Relaxed surfaces of NaLi3S2 (P-3m1)

Miller indices refer to the conventional cell with roughly a = 4.1 Å, c = 6.8 Å. A slab's termination, or an adsorbate's site, needn't be the most stable one. Unless it was free, the lattice is the bulk crystal's, which may come from another functional.

A (0001) slab (12 Li, 4 Na and 8 S atoms), relaxed in r2SCAN with the first 10 atoms held:
24
Lattice="4.0641 0 0 0 7.0391 0 0 0 28.1224" pbc="T T F"
S 0 2.346 12.597
S 2.032 5.866 12.597
Li 2.032 1.173 12.97
Li 0 4.693 12.97
Li 0 0 14.061
Li 2.032 3.52 14.061
Li 0 2.346 15.153
Li 2.032 5.866 15.153
S 2.032 1.173 15.526
S 0 4.693 15.526
Li 0 6.94 7.894
Li 0 2.554 8.338
S 2.032 1.081 8.598
Li 2.032 5.751 8.925
S 0 4.784 9.023
Na 2.032 3.44 10.662
Na 0 0.031 10.81
Na 2.032 3.488 17.312
Na 0 0.08 17.46
S 2.032 5.775 19.099
Li 0 4.808 19.197
S 0 2.439 19.524
Li 2.032 0.966 19.784
Li 2.032 3.619 20.229

A (0001) slab (6 Li, 2 Na and 4 S atoms), relaxed in r2SCAN with the first 4 atoms held:
12
Lattice="4.0641 0 0 -2.032 3.5196 0 0 0 26.2612" pbc="T T F"
Na 0 0 12.2
S 0 2.346 14.061
Li 2.032 1.173 14.434
Li 0 0 15.526
Li 2.032 1.173 6.976
S 0 2.346 7.56
Li 0 0 8.498
Li 0 2.346 10.032
S 2.032 1.173 10.686
Li 0 2.346 16.53
S 2.032 1.173 17.169
Na 0 0 18.747

A (10-10) slab (24 Li, 8 Na and 16 S atoms), relaxed in r2SCAN with the first 20 atoms held:
48
Lattice="6.6512 0 0 0 8.1281 0 0 0 28.8983" pbc="T T F"
S 1.861 0 12.103
Li 4.417 0 12.103
S 1.861 4.064 12.103
Li 4.417 4.064 12.103
Li 2.234 2.032 13.276
S 4.79 2.032 13.276
Li 2.234 6.096 13.276
S 4.79 6.096 13.276
Na 0 0 14.449
Li 3.326 0 14.449
Na 0 4.064 14.449
Li 3.326 4.064 14.449
S 1.861 2.032 15.622
Li 4.417 2.032 15.622
S 1.861 6.096 15.622
Li 4.417 6.096 15.622
Li 2.234 0 16.796
S 4.79 0 16.796
Li 2.234 4.064 16.796
S 4.79 4.064 16.796
Na 0.393 4.064 7.889
Li 2.969 0 8.305
S 1.905 1.989 8.609
S 1.905 6.14 8.609
Li 4.315 2.144 8.678
Li 4.315 5.984 8.678
Li 0.558 0 9.002
S 4.924 0 9.649
Li 2.555 4.064 9.728
S 5.006 4.064 9.7
Li 2.934 1.63 10.779
Li 2.934 6.498 10.779
Na 6.621 2.15 11.074
Na 6.621 5.978 11.074
Na 0.031 1.914 17.824
Na 0.031 6.214 17.824
Li 3.717 2.434 18.119
Li 3.717 5.694 18.119
S 1.645 0 19.198
Li 4.096 0 19.17
S 1.727 4.064 19.249
Li 6.093 4.064 19.896
Li 2.336 1.92 20.221
Li 2.336 6.208 20.221
S 4.746 2.076 20.289
S 4.746 6.053 20.289
Li 3.682 4.064 20.593
Na 6.258 0 21.009

A (01-12) slab (15 Li, 5 Na and 10 S atoms), relaxed in r2SCAN:
30
Lattice="4.0641 0 0 0 9.6844 0 0 0 25.5831" pbc="T T F"
Na 0 9.532 7.193
S 2.032 1.698 7.764
Li 0 6.417 8.06
Li 2.032 3.966 8.162
S 2.032 7.623 8.346
Li 0 2.168 8.803
S 0 4.546 9.534
Li 2.032 0.101 9.567
Li 2.032 5.926 10.112
Li 0 7.921 10.233
Na 2.032 2.77 10.758
S 0 0.593 10.932
S 2.032 7.196 12.13
Li 0 8.336 12.66
Li 2.032 0.274 12.792
Na 0 5.116 12.792
Li 0 1.897 12.923
S 2.032 3.037 13.453
S 0 9.64 14.651
Na 2.032 7.462 14.825
Li 0 2.311 15.35
Li 2.032 4.307 15.471
Li 2.032 0.448 16.016
S 0 5.687 16.049
Li 0 8.065 16.78
S 2.032 2.61 17.238
Li 2.032 6.267 17.422
Li 0 3.816 17.523
S 2.032 8.534 17.819
Na 0 0.701 18.39
